Relaxed structures from a DFT study of CH3CNCH2 adsorbed on Al/Rh-terminated RhAl(110)

They can include metastable forms and reference structures, such as a clean host or a free molecule. Learned potentials proposed many of the starting structures, and made any amorphous part.

A slab (Al32C3H5NRh32), relaxed in rev-vdW-DF2 with the first 32 atoms held:
73
Lattice="10.3569 0 0 -3.4523 9.7646 0 0 0 22.5" pbc="T T F"
Rh 0.863 1.221 6
Al 3.452 1.221 6
Rh 6.042 1.221 6
Al 8.631 1.221 6
Al 0 3.662 6
Rh 2.589 3.662 6
Al 5.178 3.662 6
Rh 7.768 3.662 6
Rh -0.863 6.103 6
Al 1.726 6.103 6
Rh 4.315 6.103 6
Al 6.905 6.103 6
Al -1.726 8.544 6
Rh 0.863 8.544 6
Al 3.452 8.544 6
Rh 6.042 8.544 6
Al 0 0 8.114
Rh 2.589 0 8.114
Al 5.178 0 8.114
Rh 7.768 0 8.114
Rh -0.863 2.441 8.114
Al 1.726 2.441 8.114
Rh 4.315 2.441 8.114
Al 6.905 2.441 8.114
Al -1.726 4.882 8.114
Rh 0.863 4.882 8.114
Al 3.452 4.882 8.114
Rh 6.042 4.882 8.114
Rh -2.589 7.324 8.114
Al 0 7.324 8.114
Rh 2.589 7.324 8.114
Al 5.179 7.324 8.114
Rh 0.868 1.225 10.167
Al 3.459 1.225 10.24
Rh 6.058 1.212 10.18
Al 0.001 3.667 10.246
Rh 2.592 3.663 10.177
Al 5.18 3.653 10.239
Rh 7.776 3.656 10.192
Rh -0.879 6.116 10.189
Al 1.718 6.094 10.234
Rh 4.319 6.105 10.19
Rh 0.86 8.546 10.187
Rh 6.034 8.533 10.225
Al 8.62 1.221 10.265
Al 6.919 6.104 10.278
Al -1.722 8.532 10.26
Al 3.457 8.561 10.285
Rh 2.593 0.017 12.246
Rh 4.314 2.441 12.245
Rh 6.049 4.841 12.242
Rh 0.868 4.874 12.247
Rh 2.548 7.303 12.232
Al 0.008 0.028 12.267
Rh -0.839 2.443 12.26
Al 5.161 0.017 12.425
Rh 7.704 0.07 12.387
Al 1.744 2.461 12.441
Al 3.439 4.86 12.434
Al 5.123 7.233 12.383
Rh -2.506 7.273 12.398
Al 6.896 2.431 12.461
Al -1.695 4.866 12.466
Al 0.004 7.302 12.452
N 5.659 8.056 14.024
C 6.982 7.971 14.129
C 4.803 9.141 14.422
H 3.847 8.779 14.819
H 8.723 0.116 15.084
H -2.559 9.709 15.135
C -2.683 8.62 15.298
H -1.675 8.209 15.428
H 7.09 8.48 16.223

A slab (Al32C3H5NRh32), relaxed in rev-vdW-DF2 with the first 32 atoms held:
73
Lattice="10.3569 0 0 -3.4523 9.7646 0 0 0 22.5" pbc="T T F"
Rh 0.863 1.221 6
Al 3.452 1.221 6
Rh 6.042 1.221 6
Al 8.631 1.221 6
Al 0 3.662 6
Rh 2.589 3.662 6
Al 5.178 3.662 6
Rh 7.768 3.662 6
Rh -0.863 6.103 6
Al 1.726 6.103 6
Rh 4.315 6.103 6
Al 6.905 6.103 6
Al -1.726 8.544 6
Rh 0.863 8.544 6
Al 3.452 8.544 6
Rh 6.042 8.544 6
Al 0 0 8.114
Rh 2.589 0 8.114
Al 5.178 0 8.114
Rh 7.768 0 8.114
Rh -0.863 2.441 8.114
Al 1.726 2.441 8.114
Rh 4.315 2.441 8.114
Al 6.905 2.441 8.114
Al -1.726 4.882 8.114
Rh 0.863 4.882 8.114
Al 3.452 4.882 8.114
Rh 6.042 4.882 8.114
Rh -2.589 7.324 8.114
Al 0 7.324 8.114
Rh 2.589 7.324 8.114
Al 5.179 7.324 8.114
Rh 0.882 1.203 10.176
Al 3.451 1.215 10.247
Rh 6.037 1.239 10.2
Al 8.624 1.221 10.227
Al 0.011 3.644 10.227
Rh 2.591 3.66 10.173
Al 5.18 3.655 10.248
Rh 7.757 3.671 10.247
Rh -0.889 6.112 10.208
Al 1.722 6.111 10.225
Rh 4.317 6.099 10.191
Rh 0.849 8.547 10.189
Rh 6.054 8.544 10.185
Al 3.441 8.556 10.241
Al 6.909 6.123 10.253
Al -1.73 8.545 10.266
Rh 7.746 0.035 12.239
Rh -0.825 2.365 12.215
Rh 4.28 2.451 12.237
Rh 0.892 4.895 12.222
Rh 2.546 7.337 12.247
Rh 5.904 4.976 12.266
Rh -0.868 9.751 12.272
Al 5.176 0.018 12.433
Al 1.721 2.442 12.419
Al -1.573 4.784 12.355
Al 3.4 4.904 12.429
Al -0.039 7.315 12.428
Rh 7.642 7.332 12.383
Al 5.081 7.403 12.402
Al 6.895 9.729 12.464
Al 6.921 2.441 12.654
N 7.542 4.965 13.803
C 6.693 3.926 14.08
C 7.619 6.308 14.344
H -1.77 6.471 14.836
H 6.783 6.579 15.001
H 5.11 3.163 15.319
C 5.862 3.962 15.333
H 5.34 4.922 15.482
H 6.52 3.8 16.207

A slab (Al32C3H5NRh32), relaxed in rev-vdW-DF2 with the first 32 atoms held:
73
Lattice="10.3569 0 0 -3.4523 9.7646 0 0 0 22.5" pbc="T T F"
Rh 0.863 1.221 6
Al 3.452 1.221 6
Rh 6.042 1.221 6
Al 8.631 1.221 6
Al 0 3.662 6
Rh 2.589 3.662 6
Al 5.178 3.662 6
Rh 7.768 3.662 6
Rh -0.863 6.103 6
Al 1.726 6.103 6
Rh 4.315 6.103 6
Al 6.905 6.103 6
Al -1.726 8.544 6
Rh 0.863 8.544 6
Al 3.452 8.544 6
Rh 6.042 8.544 6
Al 0 0 8.114
Rh 2.589 0 8.114
Al 5.178 0 8.114
Rh 7.768 0 8.114
Rh -0.863 2.441 8.114
Al 1.726 2.441 8.114
Rh 4.315 2.441 8.114
Al 6.905 2.441 8.114
Al -1.726 4.882 8.114
Rh 0.863 4.882 8.114
Al 3.452 4.882 8.114
Rh 6.042 4.882 8.114
Rh -2.589 7.324 8.114
Al 0 7.324 8.114
Rh 2.589 7.324 8.114
Al 5.179 7.324 8.114
Rh 0.868 1.22 10.188
Al 3.462 1.223 10.233
Rh 6.076 1.191 10.214
Al 8.645 1.229 10.245
Al 5.173 3.645 10.235
Al 0.007 3.682 10.227
Rh 2.584 3.662 10.181
Rh 7.765 3.666 10.177
Rh -0.888 6.121 10.194
Al 1.713 6.1 10.235
Rh 4.313 6.095 10.186
Rh 0.861 8.544 10.187
Rh 6.016 8.562 10.226
Al 6.903 6.121 10.261
Al -1.733 8.539 10.268
Al 3.449 8.532 10.275
Rh 2.631 0.028 12.248
Rh 4.307 2.431 12.241
Rh -0.86 2.507 12.211
Rh 6.047 4.822 12.23
Rh 0.853 4.897 12.248
Rh 2.535 7.294 12.25
Rh 7.746 7.329 12.328
Al 0.137 0.104 12.416
Rh 7.753 0.075 12.356
Al 6.88 2.455 12.42
Al 3.422 4.841 12.445
Al -1.717 4.907 12.429
Al 5.061 7.194 12.369
Al 1.737 2.482 12.458
Al -0.044 7.326 12.458
Al 1.736 9.762 12.459
C 6.27 7.872 13.835
N 5.882 9.28 13.829
C 8.294 0.041 14.534
H 8.374 1.091 14.82
H 6.816 6.271 15.157
C 6.486 7.315 15.221
H 4.261 9.137 15.175
H 5.562 7.332 15.827
H 7.255 7.894 15.765

A slab (Al32C3H5NRh32), relaxed in rev-vdW-DF2 with the first 32 atoms held:
73
Lattice="10.3569 0 0 -3.4523 9.7646 0 0 0 22.5" pbc="T T F"
Rh 0.863 1.221 6
Al 3.452 1.221 6
Rh 6.042 1.221 6
Al 8.631 1.221 6
Al 0 3.662 6
Rh 2.589 3.662 6
Al 5.178 3.662 6
Rh 7.768 3.662 6
Rh -0.863 6.103 6
Al 1.726 6.103 6
Rh 4.315 6.103 6
Al 6.905 6.103 6
Al -1.726 8.544 6
Rh 0.863 8.544 6
Al 3.452 8.544 6
Rh 6.042 8.544 6
Al 0 0 8.114
Rh 2.589 0 8.114
Al 5.178 0 8.114
Rh 7.768 0 8.114
Rh -0.863 2.441 8.114
Al 1.726 2.441 8.114
Rh 4.315 2.441 8.114
Al 6.905 2.441 8.114
Al -1.726 4.882 8.114
Rh 0.863 4.882 8.114
Al 3.452 4.882 8.114
Rh 6.042 4.882 8.114
Rh -2.589 7.324 8.114
Al 0 7.324 8.114
Rh 2.589 7.324 8.114
Al 5.179 7.324 8.114
Rh 0.851 1.226 10.185
Al 3.442 1.228 10.242
Rh 6.054 1.225 10.18
Rh 2.58 3.672 10.185
Al 5.175 3.661 10.229
Rh 7.782 3.651 10.179
Rh -0.848 6.093 10.179
Rh 4.312 6.119 10.215
Al 6.916 6.095 10.243
Al -1.727 8.547 10.229
Rh 0.863 8.531 10.18
Rh 6.025 8.542 10.215
Al 8.63 1.216 10.253
Al 0.001 3.661 10.258
Al 1.73 6.106 10.253
Al 3.449 8.547 10.275
Rh 2.554 0.006 12.242
Rh 4.298 2.473 12.242
Rh 6.057 4.827 12.225
Rh -2.532 7.327 12.225
Rh 9.469 2.414 12.264
Rh 0.881 4.915 12.264
Al 5.081 0.069 12.357
Al 1.718 2.447 12.419
Al -1.723 4.88 12.397
Al 3.451 4.926 12.44
Rh 2.595 7.445 12.371
Rh 4.203 9.718 12.372
Al 6.863 9.751 12.44
Al 6.891 2.403 12.477
Al 5.304 7.235 12.501
Al 0.031 7.349 12.477
C 3.628 8.418 14.01
N 4.757 7.622 14.324
H 2.019 9.553 14.955
C 2.889 8.937 15.221
H 6.106 6.671 15.536
C 5.214 7.3 15.495
H 2.524 8.098 15.843
H 3.557 9.561 15.846
H 4.737 7.636 16.418

A slab (Al32C3H5NRh32), relaxed in rev-vdW-DF2 with the first 32 atoms held:
73
Lattice="10.3569 0 0 -3.4523 9.7646 0 0 0 22.5" pbc="T T F"
Rh 0.863 1.221 6
Al 3.452 1.221 6
Rh 6.042 1.221 6
Al 8.631 1.221 6
Al 0 3.662 6
Rh 2.589 3.662 6
Al 5.178 3.662 6
Rh 7.768 3.662 6
Rh -0.863 6.103 6
Al 1.726 6.103 6
Rh 4.315 6.103 6
Al 6.905 6.103 6
Al -1.726 8.544 6
Rh 0.863 8.544 6
Al 3.452 8.544 6
Rh 6.042 8.544 6
Al 0 0 8.114
Rh 2.589 0 8.114
Al 5.178 0 8.114
Rh 7.768 0 8.114
Rh -0.863 2.441 8.114
Al 1.726 2.441 8.114
Rh 4.315 2.441 8.114
Al 6.905 2.441 8.114
Al -1.726 4.882 8.114
Rh 0.863 4.882 8.114
Al 3.452 4.882 8.114
Rh 6.042 4.882 8.114
Rh -2.589 7.324 8.114
Al 0 7.324 8.114
Rh 2.589 7.324 8.114
Al 5.179 7.324 8.114
Rh 0.868 1.217 10.184
Rh 6.036 1.224 10.183
Al 8.63 1.221 10.242
Al -0.001 3.662 10.245
Rh 2.594 3.658 10.183
Rh 7.751 3.672 10.187
Rh -0.881 6.117 10.189
Al 1.727 6.103 10.242
Rh 4.33 6.091 10.187
Rh 0.859 8.547 10.184
Al 3.453 8.543 10.245
Rh 6.061 8.532 10.189
Al 3.453 1.221 10.253
Al 5.175 3.657 10.265
Al 6.903 6.1 10.3
Al -1.722 8.549 10.263
Rh 7.766 0.009 12.243
Rh 9.493 2.434 12.244
Rh 0.873 4.884 12.242
Rh 2.583 7.32 12.244
Rh 2.59 0.002 12.261
Rh 4.314 2.44 12.265
Al 1.721 2.446 12.43
Al 6.91 2.447 12.421
Al -1.695 4.864 12.416
Al 3.456 4.89 12.422
Rh 6.043 4.884 12.374
Al -0.003 7.31 12.417
Al 5.151 7.346 12.416
Rh 7.759 7.31 12.388
Al 1.732 9.761 12.43
Al 6.893 9.757 12.418
C 7.598 7.067 14.501
C 6.168 5.065 14.599
H 6.583 4.121 14.979
H 5.14 5.154 14.979
N 6.937 6.14 15.044
H -0.967 8.03 15.212
H -2.384 9.074 15.196
C -2.05 8.047 15.412
H -2.238 7.805 16.468
